Relaxed structures from a DFT study of these cases:
- the reaction Zr(hfac)2* + F* + Hhfac(g) → Zr(hfac)3* + HF(g) at the added Zr atom (originally bonded to 6 F) on β-ZrF4(100) with one added ZrF4 unit
- the reaction Zr(hfac)3* + F* → ZrF(hfac)3(g) at the added Zr atom (originally bonded to 6 F) on β-ZrF4(100) with one added ZrF4 unit
- the reaction Zr* + 4 F* → ZrF4(g) at the added Zr atom (originally bonded to 6 F) on β-ZrF4(100) with one added ZrF4 unit
- the reaction Zr* + 4 F* + 3 Hhfac(g) → ZrF(hfac)3(g) + 3 HF(g) at the added Zr atom (originally bonded to 6 F) on β-ZrF4(100) with one added ZrF4 unit
- the etch reaction ZrF4(s) + 3 Hhfac(g) → ZrF(hfac)3(g) + 3 HF(g) of bulk ZrF4 (C2/c)
- the added Zr atom (originally bonded to 6 F) carrying 2 hfac (the surface has 2 F fewer) on β-ZrF4(100) with one added ZrF4 unit
- the added Zr atom (originally bonded to 6 F) carrying 3 hfac (the surface has 3 F fewer) on β-ZrF4(100) with one added ZrF4 unit

They can include metastable forms and reference structures, such as a clean host or a free molecule. Learned potentials proposed many of the starting structures, and made any amorphous part.

A slab (C15F147H3O6Zr33), relaxed in r2SCAN+rVV10 with the first 54 atoms held:
204
Lattice="12.5928 0 0 3.1541 12.1914 0 0 0 35" pbc="T T F"
F 8.293 0.229 6.013
F 3.203 1.425 6
F 3.574 6.325 6.014
F 11.076 7.521 6
F 10.513 4.226 6.604
F 6.764 6.041 6.618
F 5.794 10.322 6.604
F 14.638 12.137 6.617
F 1.495 4.386 6.896
F 9.369 10.482 6.896
F 5.878 0.895 7.079
F 13.751 6.991 7.079
F 4.005 3.724 7.285
F 11.879 9.819 7.285
Zr 4.113 1.719 7.613
Zr 2.83 5.574 7.57
Zr 11.987 7.815 7.613
Zr 10.704 11.67 7.57
F 10.845 2.102 8.087
F 6.126 8.197 8.088
F 8.74 5.354 8.188
F 4.021 11.45 8.188
F 11.486 5.972 8.32
F 6.767 12.068 8.32
F 4.787 5.819 8.4
F 12.66 11.915 8.4
Zr 11.532 0.152 8.48
Zr 10.416 4.125 8.471
Zr 6.812 6.248 8.48
Zr 5.697 10.221 8.471
F 7.436 0.999 9.049
F 2.662 2.151 9
F 2.717 7.094 9.049
F 10.536 8.247 9.001
F 0.376 1.393 9.327
F 5.309 2.244 9.284
F 8.855 3.015 9.265
F 12.305 3.808 9.312
F 6.688 4.335 9.289
F 8.249 7.488 9.327
F 13.182 8.34 9.285
F 4.135 9.111 9.265
F 7.586 9.904 9.312
F 14.561 10.431 9.289
F 2.225 4.56 9.396
F 10.1 10.656 9.396
F 10.72 0.757 10.428
Zr 7.088 2.545 10.386
Zr 1.327 2.974 10.4
F 10.132 5.055 10.414
F 6.001 6.853 10.428
Zr 2.369 8.641 10.386
Zr 9.201 9.069 10.4
F 5.413 11.15 10.414
F 6.214 0.954 11.431
F 1.821 1.186 11.442
F 14.061 7.05 11.438
F 8.643 1.646 11.492
F 3.087 3.327 11.5
F 8.032 4.051 11.464
F 13.38 4.649 11.517
F 9.697 7.29 11.455
F 3.909 7.734 11.503
F 10.983 9.456 11.467
F 3.308 10.15 11.474
F 8.683 10.744 11.537
F 12.278 2.457 11.563
F 5.633 3.49 11.566
F 7.551 8.56 11.55
F 13.502 9.551 11.562
Zr 4.662 11.489 12.346
F 12.208 0.092 12.389
Zr 10.601 1.462 12.375
F 10.293 3.487 12.403
Zr 9.376 5.382 12.358
F 7.487 6.186 12.364
Zr 5.887 7.561 12.355
F 5.561 9.581 12.381
F 12.963 11.772 12.745
F 5.088 5.696 12.765
F 11.394 5.696 12.753
F 6.662 11.792 12.758
F 4.595 1.789 13.111
F 2.686 5.153 13.099
Zr 13.402 5.975 13.132
Zr 4.313 3.818 13.181
F 12.502 7.889 13.238
Zr 12.161 9.916 13.182
F 10.56 11.297 13.155
Zr 8.68 12.099 13.153
F 2.224 7.31 13.947
F 10.44 8.926 13.879
F 1.514 0.678 13.954
F 6.88 1.302 13.955
F 9.291 1.758 13.994
F 13.106 4.02 13.992
F 8.617 4.285 14.046
F 9.38 6.722 13.966
F 4.601 7.896 14.01
F 7.083 7.982 14.034
F 14.156 9.747 14.025
F 8.281 10.182 13.989
F 11.8 1.885 14.077
F 2.707 2.837 14.094
F 6.191 3.65 14.135
F 3.956 10.431 14.076
F 4.86 0.251 15.103
Zr 0.978 2.321 15.131
F 4.141 4.66 15.108
F 12.737 6.204 15.086
Zr 8.835 8.462 15.075
Zr 3.08 8.798 15.082
F 12.042 10.569 15.111
Zr 7.82 2.682 15.178
F 9.738 10.101 16.035
F 8.038 6.743 16.079
F 13.924 8.214 16.105
F 12.758 0.664 16.152
F 8.109 0.81 16.185
F 9.608 3.022 16.179
F 1.888 3.922 16.243
F 10.498 7.668 16.161
F 2.575 1.464 16.261
F 6.058 2.244 16.299
F 3.541 7.04 16.259
F 4.813 9.228 16.251
F 7.456 9.155 16.412
F 12.187 3.071 16.482
F 7.485 4.247 16.547
F 15.205 10.243 16.526
Zr 3.366 5.13 17.049
Zr 12.346 7.173 16.974
Zr 4.489 1.126 17.059
F 11.305 5.374 17.052
F 6.727 11.45 17.059
F 13.252 11.775 17.073
F 5.45 5.441 17.222
Zr 11.152 11.118 17.207
F 12.159 9.28 17.347
F 4.038 3.18 17.41
F 14.061 6.045 17.433
F 9.296 12.138 17.532
Zr 7.398 5.923 17.833
Zr 15.107 11.853 17.818
Zr 5.961 9.721 17.883
Zr 10.71 3.508 17.964
F 6.195 7.643 17.967
F 4.48 11.317 18.041
F 9.145 4.949 18.298
F 11.727 1.569 18.423
F 8.648 7.467 18.485
F 10.048 9.698 18.519
F 9.339 2.434 18.741
F 12.06 7.123 18.842
F 4.115 1.021 18.907
F 3.486 5.357 18.932
F 11.576 11.724 18.94
F 7.57 9.883 19.054
F 4.904 9.276 19.419
F 11.717 4.133 19.451
F 14.724 11.064 19.481
O 6.7 5.479 19.697
F 5.172 3.359 19.98
Zr 9.184 8.781 20.147
F 14.147 8.546 20.526
C 5.817 5.546 20.618
F 6.841 1.156 20.673
O 9.657 6.741 20.663
O 7.243 8.003 20.676
O 11.245 8.903 20.735
O 9.205 10.807 20.82
C 5.229 4.191 21.012
F 9.432 4.152 21.134
C 6.201 7.837 21.331
C 10.524 6.244 21.43
C 5.454 6.652 21.352
C 12.003 8.131 21.388
F 4.021 4.289 21.563
C 13.409 8.694 21.634
C 6.326 0.726 21.815
C 11.702 6.853 21.84
F 5.047 1.136 21.899
F 6.066 3.672 21.933
F 13.355 9.987 21.945
F 6.304 10.139 21.883
C 9.489 11.388 21.9
C 10.149 4.868 21.997
H 4.614 6.571 22.025
O 9.121 8.637 22.345
C 5.769 8.98 22.271
F 4.445 9.106 22.325
F 11.214 4.159 22.373
H 12.414 6.307 22.438
F 14.035 8.048 22.631
F 7.009 1.272 22.831
F 9.385 5.079 23.088
C 9.697 10.788 23.136
C 9.442 9.43 23.269
F 6.214 8.717 23.515
H 9.945 11.386 23.997
C 9.579 8.77 24.649
F 10.805 8.219 24.741
F 8.678 7.807 24.818
F 9.452 9.653 25.645

A slab (C15F147H3O6Zr33), relaxed in r2SCAN+rVV10 with the first 54 atoms held:
204
Lattice="12.5928 0 0 3.1541 12.1914 0 0 0 35" pbc="T T F"
F 8.293 0.229 6.013
F 3.203 1.425 6
F 3.574 6.325 6.014
F 11.076 7.521 6
F 10.513 4.226 6.604
F 6.764 6.041 6.618
F 5.794 10.322 6.604
F 14.638 12.137 6.617
F 1.495 4.386 6.896
F 9.369 10.482 6.896
F 5.878 0.895 7.079
F 13.751 6.991 7.079
F 4.005 3.724 7.285
F 11.879 9.819 7.285
Zr 4.113 1.719 7.613
Zr 2.83 5.574 7.57
Zr 11.987 7.815 7.613
Zr 10.704 11.67 7.57
F 10.845 2.102 8.087
F 6.126 8.197 8.088
F 8.74 5.354 8.188
F 4.021 11.45 8.188
F 11.486 5.972 8.32
F 6.767 12.068 8.32
F 4.787 5.819 8.4
F 12.66 11.915 8.4
Zr 11.532 0.152 8.48
Zr 10.416 4.125 8.471
Zr 6.812 6.248 8.48
Zr 5.697 10.221 8.471
F 7.436 0.999 9.049
F 2.662 2.151 9
F 2.717 7.094 9.049
F 10.536 8.247 9.001
F 0.376 1.393 9.327
F 5.309 2.244 9.284
F 8.855 3.015 9.265
F 12.305 3.808 9.312
F 6.688 4.335 9.289
F 8.249 7.488 9.327
F 13.182 8.34 9.285
F 4.135 9.111 9.265
F 7.586 9.904 9.312
F 14.561 10.431 9.289
F 2.225 4.56 9.396
F 10.1 10.656 9.396
F 10.72 0.757 10.428
Zr 7.088 2.545 10.386
Zr 1.327 2.974 10.4
F 10.132 5.055 10.414
F 6.001 6.853 10.428
Zr 2.369 8.641 10.386
Zr 9.201 9.069 10.4
F 5.413 11.15 10.414
F 6.215 0.953 11.43
F 1.821 1.185 11.443
F 14.062 7.05 11.438
F 8.643 1.646 11.492
F 3.086 3.327 11.501
F 8.032 4.052 11.463
F 13.379 4.65 11.517
F 9.696 7.29 11.455
F 3.909 7.734 11.503
F 7.551 8.561 11.549
F 10.983 9.455 11.467
F 3.308 10.15 11.473
F 8.682 10.744 11.537
F 12.279 2.457 11.564
F 5.633 3.49 11.566
F 13.502 9.55 11.563
Zr 4.662 11.489 12.345
F 12.208 0.092 12.39
Zr 10.601 1.462 12.375
F 10.293 3.487 12.403
Zr 9.375 5.382 12.358
F 7.487 6.187 12.364
Zr 5.887 7.561 12.355
F 5.56 9.581 12.382
F 12.963 11.771 12.745
F 5.088 5.695 12.764
F 11.394 5.695 12.754
F 6.661 11.791 12.76
F 4.594 1.789 13.107
F 2.686 5.152 13.099
Zr 13.402 5.974 13.132
Zr 4.313 3.817 13.181
F 12.502 7.889 13.238
Zr 12.161 9.916 13.182
F 10.561 11.297 13.153
Zr 8.68 12.099 13.152
F 2.224 7.309 13.948
F 10.441 8.925 13.879
F 1.514 0.678 13.955
F 6.88 1.301 13.957
F 9.29 1.757 13.994
F 13.108 4.018 13.991
F 8.615 4.285 14.044
F 9.379 6.722 13.966
F 4.601 7.895 14.01
F 7.083 7.984 14.033
F 14.155 9.747 14.027
F 8.283 10.184 13.991
F 11.799 1.885 14.077
F 2.711 2.837 14.099
F 6.189 3.648 14.136
F 3.954 10.432 14.076
F 4.857 0.255 15.102
Zr 0.978 2.321 15.131
F 4.141 4.666 15.107
F 12.737 6.202 15.085
Zr 8.836 8.462 15.075
Zr 3.08 8.798 15.083
F 12.041 10.57 15.111
Zr 7.821 2.681 15.18
F 9.739 10.098 16.037
F 8.036 6.743 16.079
F 13.921 8.214 16.102
F 12.754 0.662 16.152
F 8.114 0.811 16.187
F 9.611 3.027 16.174
F 1.888 3.925 16.242
F 10.497 7.664 16.161
F 4.817 9.231 16.245
F 2.571 1.463 16.266
F 6.061 2.243 16.3
F 3.542 7.044 16.264
F 7.457 9.154 16.413
F 12.19 3.07 16.484
F 7.486 4.248 16.547
F 15.208 10.236 16.535
Zr 3.365 5.131 17.048
Zr 12.345 7.172 16.972
Zr 4.488 1.127 17.057
F 11.308 5.37 17.05
F 6.729 11.45 17.056
F 13.253 11.768 17.077
F 5.45 5.439 17.226
Zr 11.152 11.117 17.209
F 12.155 9.278 17.347
F 4.039 3.18 17.404
F 14.061 6.048 17.433
F 9.297 12.138 17.528
Zr 7.399 5.924 17.833
Zr 15.109 11.852 17.82
Zr 5.961 9.722 17.88
Zr 10.708 3.507 17.962
F 6.194 7.642 17.965
F 4.483 11.321 18.039
F 9.147 4.952 18.296
F 11.723 1.569 18.422
F 8.646 7.471 18.485
F 10.046 9.701 18.523
F 9.332 2.435 18.73
F 12.056 7.12 18.84
F 4.116 1.021 18.905
F 3.482 5.35 18.932
F 11.575 11.725 18.942
F 7.567 9.886 19.055
F 4.895 9.273 19.41
F 11.709 4.131 19.455
F 14.732 11.078 19.49
O 6.703 5.482 19.699
F 5.176 3.361 19.98
Zr 9.181 8.783 20.149
F 14.14 8.541 20.509
C 5.818 5.549 20.618
F 6.839 1.156 20.685
O 9.651 6.742 20.663
O 7.239 8.01 20.679
O 11.242 8.901 20.735
O 9.2 10.806 20.827
C 5.231 4.192 21.013
F 9.419 4.154 21.134
C 6.194 7.842 21.329
C 10.517 6.242 21.428
C 5.451 6.655 21.35
C 12.001 8.125 21.383
F 4.022 4.29 21.562
C 13.411 8.685 21.622
C 6.32 0.724 21.825
C 11.699 6.847 21.834
F 5.041 1.133 21.904
F 6.068 3.673 21.934
F 13.36 9.976 21.94
F 6.288 10.147 21.874
C 9.485 11.387 21.908
C 10.136 4.869 21.997
H 4.609 6.573 22.021
O 9.12 8.635 22.35
C 5.753 8.988 22.262
F 4.429 9.111 22.308
F 11.196 4.157 22.379
H 12.411 6.299 22.429
F 14.041 8.034 22.613
F 6.999 1.271 22.843
F 9.369 5.087 23.086
C 9.696 10.784 23.143
C 9.444 9.426 23.274
F 6.192 8.729 23.509
H 9.946 11.382 24.004
F 10.786 8.16 24.718
C 9.582 8.761 24.651
F 8.646 7.835 24.839
F 9.512 9.648 25.649

A slab (C15F147H3O6Zr33), relaxed in r2SCAN+rVV10 with the first 54 atoms held:
204
Lattice="12.5928 0 0 3.1541 12.1914 0 0 0 35" pbc="T T F"
F 8.293 0.229 6.013
F 3.203 1.425 6
F 3.574 6.325 6.014
F 11.076 7.521 6
F 10.513 4.226 6.604
F 6.764 6.041 6.618
F 5.794 10.322 6.604
F 14.638 12.137 6.617
F 1.495 4.386 6.896
F 9.369 10.482 6.896
F 5.878 0.895 7.079
F 13.751 6.991 7.079
F 4.005 3.724 7.285
F 11.879 9.819 7.285
Zr 4.113 1.719 7.613
Zr 2.83 5.574 7.57
Zr 11.987 7.815 7.613
Zr 10.704 11.67 7.57
F 10.845 2.102 8.087
F 6.126 8.197 8.088
F 8.74 5.354 8.188
F 4.021 11.45 8.188
F 11.486 5.972 8.32
F 6.767 12.068 8.32
F 4.787 5.819 8.4
F 12.66 11.915 8.4
Zr 11.532 0.152 8.48
Zr 10.416 4.125 8.471
Zr 6.812 6.248 8.48
Zr 5.697 10.221 8.471
F 7.436 0.999 9.049
F 2.662 2.151 9
F 2.717 7.094 9.049
F 10.536 8.247 9.001
F 0.376 1.393 9.327
F 5.309 2.244 9.284
F 8.855 3.015 9.265
F 12.305 3.808 9.312
F 6.688 4.335 9.289
F 8.249 7.488 9.327
F 13.182 8.34 9.285
F 4.135 9.111 9.265
F 7.586 9.904 9.312
F 14.561 10.431 9.289
F 2.225 4.56 9.396
F 10.1 10.656 9.396
F 10.72 0.757 10.428
Zr 7.088 2.545 10.386
Zr 1.327 2.974 10.4
F 10.132 5.055 10.414
F 6.001 6.853 10.428
Zr 2.369 8.641 10.386
Zr 9.201 9.069 10.4
F 5.413 11.15 10.414
F 6.217 0.956 11.447
F 1.827 1.182 11.446
F 14.077 7.055 11.442
F 9.707 7.295 11.445
F 8.643 1.642 11.483
F 3.086 3.323 11.498
F 8.03 4.051 11.459
F 13.376 4.649 11.522
F 3.916 7.739 11.504
F 10.97 9.444 11.496
F 13.491 9.571 11.548
F 3.307 10.147 11.476
F 8.687 10.741 11.549
F 12.284 2.456 11.562
F 5.624 3.485 11.557
F 7.555 8.562 11.555
Zr 9.379 5.39 12.34
F 7.491 6.193 12.344
Zr 4.665 11.486 12.349
F 12.214 0.093 12.383
Zr 10.605 1.469 12.37
F 10.296 3.493 12.382
Zr 5.888 7.56 12.365
F 5.565 9.581 12.39
F 5.089 5.696 12.761
F 11.389 5.691 12.764
F 6.672 11.776 12.78
F 12.973 11.779 12.759
F 4.604 1.786 13.137
F 2.685 5.16 13.088
Zr 13.399 5.974 13.144
F 10.578 11.292 13.148
Zr 4.304 3.817 13.175
F 12.497 7.886 13.184
Zr 12.175 9.914 13.169
Zr 8.69 12.095 13.167
F 9.376 6.754 13.949
F 1.516 0.66 13.961
F 6.887 1.278 13.997
F 9.286 1.8 13.965
F 13.108 4.028 14.015
F 8.614 4.341 14.012
F 2.21 7.316 13.974
F 4.596 7.904 14.02
F 10.529 8.952 14.027
F 14.129 9.737 14.032
F 8.368 10.17 14.037
F 11.805 1.886 14.071
F 2.695 2.826 14.085
F 6.205 3.659 14.095
F 7.094 7.957 14.052
F 3.939 10.422 14.075
F 4.849 0.217 15.122
Zr 0.98 2.304 15.141
F 4.131 4.65 15.082
F 12.732 6.239 15.082
Zr 8.845 8.412 15.125
Zr 3.073 8.802 15.11
F 12.073 10.679 15.119
Zr 7.833 2.753 15.155
F 9.63 3.159 16.094
F 13.896 8.272 16.146
F 12.744 0.658 16.151
F 8.234 0.924 16.18
F 8.124 6.8 16.241
F 10.493 7.569 16.179
F 2.592 1.403 16.269
F 6.091 2.245 16.261
F 1.882 3.883 16.252
F 3.519 7.063 16.267
F 4.794 9.241 16.288
F 9.75 10.002 16.259
F 7.412 9.174 16.366
F 12.181 3.037 16.492
F 7.449 4.287 16.51
F 15.183 10.298 16.508
Zr 3.35 5.124 17.048
Zr 12.344 7.178 17.006
Zr 11.219 11.217 17.049
Zr 4.526 1.156 17.054
F 11.403 5.343 17.11
F 5.389 5.477 17.204
F 4.068 3.169 17.319
F 11.981 9.261 17.335
F 6.881 11.439 17.27
F 13.256 11.813 17.255
F 14.073 6.058 17.4
F 9.399 12.188 17.453
Zr 5.99 9.688 17.901
Zr 15.188 11.85 17.877
Zr 10.699 3.48 17.953
Zr 7.326 5.838 17.968
F 6.194 7.619 17.994
F 4.558 11.353 17.965
F 9.185 4.921 18.247
F 11.795 1.553 18.477
F 9.319 2.291 18.537
F 4.302 1.145 18.93
F 3.366 5.116 18.924
F 12.138 7.132 18.881
F 11.313 11.189 18.92
F 8.435 7.262 19.035
F 7.643 9.633 19.1
F 4.874 9.331 19.386
F 11.565 4.045 19.542
F 6.72 4.895 19.475
F 14.846 10.959 19.491
F 6.951 1.155 20.191
F 12.993 9.118 20.551
F 4.763 12.095 20.747
F 3.979 7.017 20.763
Zr 8.418 8.526 20.837
O 10.508 8.344 20.873
O 6.557 7.451 21.04
F 9.055 3.634 21.11
O 9.317 10.496 21.058
F 13.741 7.218 21.282
C 11.386 7.553 21.337
C 6.93 0.531 21.378
O 8.832 6.381 21.396
C 12.796 8.151 21.436
C 8.967 11.659 21.399
O 6.766 9.896 21.509
F 4.734 5.168 21.613
F 11.274 12.178 21.598
C 9.866 5.76 21.74
C 6.661 11.126 21.732
C 11.161 6.272 21.8
C 4.562 6.478 21.825
C 7.687 12.063 21.751
C 5.22 11.625 21.932
H 4.332 0.903 21.992
C 9.596 4.3 22.136
H 11.982 5.657 22.13
C 5.925 7.143 22.08
F 6.712 1.464 22.32
F 4.41 10.655 22.334
F 10.703 3.66 22.52
F 12.938 8.679 22.669
F 2.003 0.44 22.811
F 3.743 6.62 22.879
O 8.399 8.413 22.944
F 8.722 4.271 23.155
C 6.34 7.314 23.405
C 7.543 7.911 23.735
H 5.696 6.967 24.197
C 7.96 8.026 25.205
F 9.126 7.397 25.391
F 8.123 9.314 25.532
F 7.06 7.494 26.036

A slab (C15F147H3O6Zr33), relaxed in r2SCAN+rVV10 with the first 54 atoms held:
204
Lattice="12.5928 0 0 3.1541 12.1914 0 0 0 35" pbc="T T F"
F 8.293 0.229 6.013
F 3.203 1.425 6
F 3.574 6.325 6.014
F 11.076 7.521 6
F 10.513 4.226 6.604
F 6.764 6.041 6.618
F 5.794 10.322 6.604
F 14.638 12.137 6.617
F 1.495 4.386 6.896
F 9.369 10.482 6.896
F 5.878 0.895 7.079
F 13.751 6.991 7.079
F 4.005 3.724 7.285
F 11.879 9.819 7.285
Zr 4.113 1.719 7.613
Zr 2.83 5.574 7.57
Zr 11.987 7.815 7.613
Zr 10.704 11.67 7.57
F 10.845 2.102 8.087
F 6.126 8.197 8.088
F 8.74 5.354 8.188
F 4.021 11.45 8.188
F 11.486 5.972 8.32
F 6.767 12.068 8.32
F 4.787 5.819 8.4
F 12.66 11.915 8.4
Zr 11.532 0.152 8.48
Zr 10.416 4.125 8.471
Zr 6.812 6.248 8.48
Zr 5.697 10.221 8.471
F 7.436 0.999 9.049
F 2.662 2.151 9
F 2.717 7.094 9.049
F 10.536 8.247 9.001
F 0.376 1.393 9.327
F 5.309 2.244 9.284
F 8.855 3.015 9.265
F 12.305 3.808 9.312
F 6.688 4.335 9.289
F 8.249 7.488 9.327
F 13.182 8.34 9.285
F 4.135 9.111 9.265
F 7.586 9.904 9.312
F 14.561 10.431 9.289
F 2.225 4.56 9.396
F 10.1 10.656 9.396
F 10.72 0.757 10.428
Zr 7.088 2.545 10.386
Zr 1.327 2.974 10.4
F 10.132 5.055 10.414
F 6.001 6.853 10.428
Zr 2.369 8.641 10.386
Zr 9.201 9.069 10.4
F 5.413 11.15 10.414
F 6.217 0.956 11.447
F 1.828 1.183 11.446
F 14.077 7.055 11.442
F 9.707 7.295 11.445
F 8.643 1.641 11.483
F 3.086 3.324 11.497
F 8.03 4.05 11.46
F 13.377 4.649 11.522
F 3.916 7.739 11.504
F 10.971 9.444 11.495
F 13.491 9.571 11.548
F 3.307 10.147 11.476
F 8.687 10.741 11.549
F 12.284 2.457 11.562
F 5.625 3.485 11.557
F 7.555 8.562 11.555
Zr 9.379 5.39 12.341
F 7.491 6.192 12.345
Zr 4.665 11.486 12.349
F 12.215 0.094 12.382
Zr 10.605 1.469 12.37
F 10.296 3.493 12.382
Zr 5.888 7.56 12.365
F 5.566 9.581 12.39
F 5.089 5.696 12.762
F 11.389 5.691 12.763
F 6.673 11.776 12.779
F 12.973 11.779 12.759
F 4.605 1.786 13.138
F 2.685 5.16 13.091
Zr 13.399 5.974 13.144
F 10.578 11.293 13.146
Zr 4.305 3.816 13.175
F 12.497 7.886 13.186
Zr 12.174 9.914 13.168
Zr 8.69 12.095 13.168
F 9.377 6.753 13.95
F 1.516 0.659 13.961
F 6.887 1.278 13.998
F 9.286 1.8 13.965
F 13.106 4.027 14.015
F 8.615 4.341 14.013
F 2.21 7.317 13.971
F 4.597 7.903 14.019
F 10.528 8.953 14.025
F 14.127 9.739 14.033
F 8.368 10.171 14.038
F 11.805 1.885 14.071
F 2.693 2.825 14.082
F 6.207 3.659 14.094
F 7.095 7.957 14.053
F 3.938 10.422 14.074
F 4.848 0.219 15.122
Zr 0.98 2.304 15.14
F 4.133 4.645 15.083
F 12.734 6.237 15.082
Zr 8.846 8.412 15.126
Zr 3.073 8.802 15.109
F 12.071 10.678 15.119
Zr 7.833 2.754 15.156
F 9.63 3.16 16.096
F 13.898 8.271 16.145
F 12.744 0.659 16.152
F 8.233 0.925 16.181
F 8.129 6.801 16.245
F 10.498 7.57 16.176
F 2.592 1.404 16.268
F 6.09 2.246 16.262
F 1.884 3.882 16.251
F 3.521 7.062 16.264
F 4.795 9.243 16.283
F 9.751 9.999 16.261
F 7.411 9.175 16.363
F 12.182 3.038 16.493
F 7.451 4.288 16.513
F 15.186 10.296 16.51
Zr 3.351 5.123 17.048
Zr 12.348 7.178 17.007
Zr 11.219 11.217 17.049
Zr 4.525 1.155 17.055
F 11.403 5.344 17.115
F 5.39 5.474 17.205
F 13.257 11.814 17.25
F 4.067 3.167 17.327
F 11.983 9.261 17.336
F 6.876 11.439 17.261
F 14.076 6.057 17.395
F 9.398 12.186 17.451
Zr 5.986 9.689 17.897
Zr 15.186 11.849 17.878
Zr 10.699 3.481 17.954
Zr 7.326 5.839 17.969
F 6.194 7.619 17.987
F 4.557 11.357 17.973
F 9.185 4.923 18.25
F 11.794 1.553 18.477
F 9.318 2.293 18.538
F 4.301 1.134 18.931
F 3.365 5.12 18.924
F 12.163 7.131 18.883
F 11.313 11.189 18.919
F 8.428 7.263 19.044
F 7.638 9.637 19.095
F 4.858 9.32 19.37
F 11.566 4.044 19.543
F 6.718 4.907 19.484
F 14.835 10.961 19.491
F 6.948 1.149 20.203
F 12.981 9.124 20.564
F 3.961 7.024 20.771
Zr 8.401 8.536 20.84
F 4.745 12.078 20.759
O 10.494 8.349 20.872
O 6.539 7.465 21.047
F 9.043 3.641 21.106
O 9.304 10.501 21.059
F 13.725 7.217 21.282
C 11.37 7.555 21.334
C 6.93 0.528 21.392
O 8.811 6.393 21.409
C 12.781 8.15 21.441
C 8.963 11.661 21.42
O 6.749 9.914 21.496
F 4.72 5.18 21.631
F 11.273 12.169 21.606
C 9.845 5.767 21.744
C 6.655 11.14 21.75
C 11.143 6.273 21.793
C 4.545 6.491 21.836
C 7.69 12.066 21.792
C 5.217 11.644 21.952
H 4.344 0.903 22.055
C 9.573 4.307 22.138
H 11.964 5.654 22.119
C 5.907 7.159 22.088
F 6.721 1.463 22.333
F 4.413 10.684 22.391
F 10.678 3.668 22.531
F 12.92 8.667 22.679
F 2.007 0.482 22.804
F 3.726 6.638 22.889
O 8.38 8.436 22.947
F 8.691 4.276 23.149
C 6.323 7.333 23.413
C 7.526 7.933 23.74
H 5.681 6.987 24.206
C 7.95 8.044 25.208
F 9.101 7.385 25.392
F 8.147 9.327 25.531
F 7.039 7.537 26.044
